Relaxed structures: P63/mmc Er(0001) on Fm-3m TiN(100)

5 cells of Er(0001) on 6 of TiN(100), with [1-100] along [011]; the film is strained by +0.6% and −3.1% in the plane and +1.1% along its normal. The learned potential PET-MAD placed the film on the substrate, for up to three pairs of terminations. DFT then relaxed up to 6 Å on each side of the interface, with the rest of the substrate held and the rest of the film rigid, and the same atoms of each slab alone.

The interface (Er25N36Ti36), relaxed in r2SCAN+rVV10:
97
Lattice="-5.9858 0 0 -2.9929 -8.9787 0 0 0 38.4" pbc="T T F"
N -5.984 -5.986 6.836
N -2.991 -5.986 6.836
N -5.984 -2.993 6.836
N -2.991 -2.993 6.836
N -5.984 0 6.836
N -2.991 0 6.836
Ti -7.482 -7.485 7.018
Ti -4.489 -7.485 7.018
Ti -7.482 -4.492 7.018
Ti -4.489 -4.492 7.018
Ti -4.489 -1.499 7.018
Ti -1.496 -1.499 7.018
N -7.482 -7.484 8.999
N -4.49 -7.484 8.999
Ti -5.988 -5.988 9.019
Ti -2.995 -5.988 9.019
N -4.49 -4.491 8.999
N -1.497 -4.491 8.999
Ti -5.988 -2.995 9.019
Ti -2.995 -2.995 9.019
N -4.49 -1.498 8.999
N -1.497 -1.498 8.999
Ti -2.995 -0.002 9.019
Ti -0.002 -0.002 9.019
Ti -7.485 -7.482 11.099
Ti -4.492 -7.482 11.099
N -5.986 -5.987 11.129
N -2.993 -5.987 11.129
Ti -4.492 -4.49 11.099
Ti -1.499 -4.49 11.099
N -5.986 -2.994 11.129
N -2.993 -2.994 11.129
Ti -4.492 -1.497 11.099
Ti -1.499 -1.497 11.099
N -2.993 -0.001 11.129
N -0.001 -0.001 11.129
Ti -2.992 -8.977 13.239
N -7.481 -7.482 13.21
N -4.489 -7.482 13.208
Ti -5.985 -5.986 13.239
Ti -2.993 -5.987 13.24
N -7.482 -4.491 13.208
N -4.489 -4.491 13.21
Ti -5.983 -2.994 13.238
Ti -2.993 -2.997 13.238
N -4.488 -1.497 13.203
N -1.496 -1.497 13.202
Ti -2.994 0 13.238
N -2.994 -8.977 15.326
Ti -7.482 -7.486 15.341
Ti -4.484 -7.478 15.332
N -5.983 -5.987 15.338
N -2.99 -5.985 15.338
Ti -7.479 -4.494 15.33
Ti -4.488 -4.486 15.34
N -5.987 -2.995 15.326
N -2.986 -2.993 15.325
Ti -4.487 -1.496 15.308
Ti -1.49 -1.497 15.314
N -2.986 0 15.326
Ti -5.981 -5.989 17.349
Ti -2.988 -5.982 17.348
Ti -5.99 -2.978 17.326
Ti -2.973 -2.981 17.322
Ti -5.989 -0.017 17.326
Ti -2.974 -0.012 17.323
N -4.483 -7.452 17.517
N -7.474 -4.518 17.517
N -4.484 -4.448 17.55
N -1.492 -1.496 17.526
N -7.477 -7.523 17.551
N -4.481 -1.497 17.582
Er -7.474 -8.346 19.858
Er -4.479 -7.128 19.872
Er -7.468 -4.842 19.874
Er -4.478 -3.62 19.856
Er -1.534 -1.496 19.866
Er -5.522 -1.485 22.712
Er -5.545 -8.68 22.802
Er -2.576 -6.83 22.761
Er -5.569 -5.115 22.763
Er -2.551 -3.267 22.802
Er -7.562 -8.665 25.53
Er -4.569 -6.869 25.53
Er -7.562 -5.073 25.53
Er -4.569 -3.277 25.53
Er -1.576 -1.482 25.53
Er -5.519 -8.666 28.452
Er -2.526 -6.87 28.452
Er -5.519 -5.075 28.452
Er -2.526 -3.279 28.452
Er -5.519 -1.483 28.452
Er -7.572 -8.678 31.253
Er -4.579 -6.883 31.253
Er -7.572 -5.087 31.253
Er -4.579 -3.291 31.253
Er -1.586 -1.495 31.253

The strained slab of P63/mmc Er(0001) alone (Er25), relaxed in r2SCAN+rVV10:
25
Lattice="-5.9858 0 0 -2.9929 -8.9787 0 0 0 25.6" pbc="T T F"
Er -7.513 -8.647 7.266
Er -4.52 -6.852 7.266
Er -7.513 -5.056 7.266
Er -4.52 -3.26 7.266
Er -1.527 -1.464 7.266
Er -5.449 -8.651 10.003
Er -2.456 -6.856 10.003
Er -5.449 -5.06 10.003
Er -2.456 -3.264 10.003
Er -5.449 -1.468 10.003
Er -7.487 -8.656 12.801
Er -4.494 -6.86 12.801
Er -7.487 -5.064 12.801
Er -4.494 -3.269 12.801
Er -1.501 -1.473 12.801
Er -5.444 -8.658 15.723
Er -2.451 -6.862 15.723
Er -5.444 -5.066 15.723
Er -2.451 -3.27 15.723
Er -5.444 -1.475 15.723
Er -7.497 -8.67 18.524
Er -4.504 -6.874 18.524
Er -7.497 -5.078 18.524
Er -4.504 -3.283 18.524
Er -1.511 -1.487 18.524
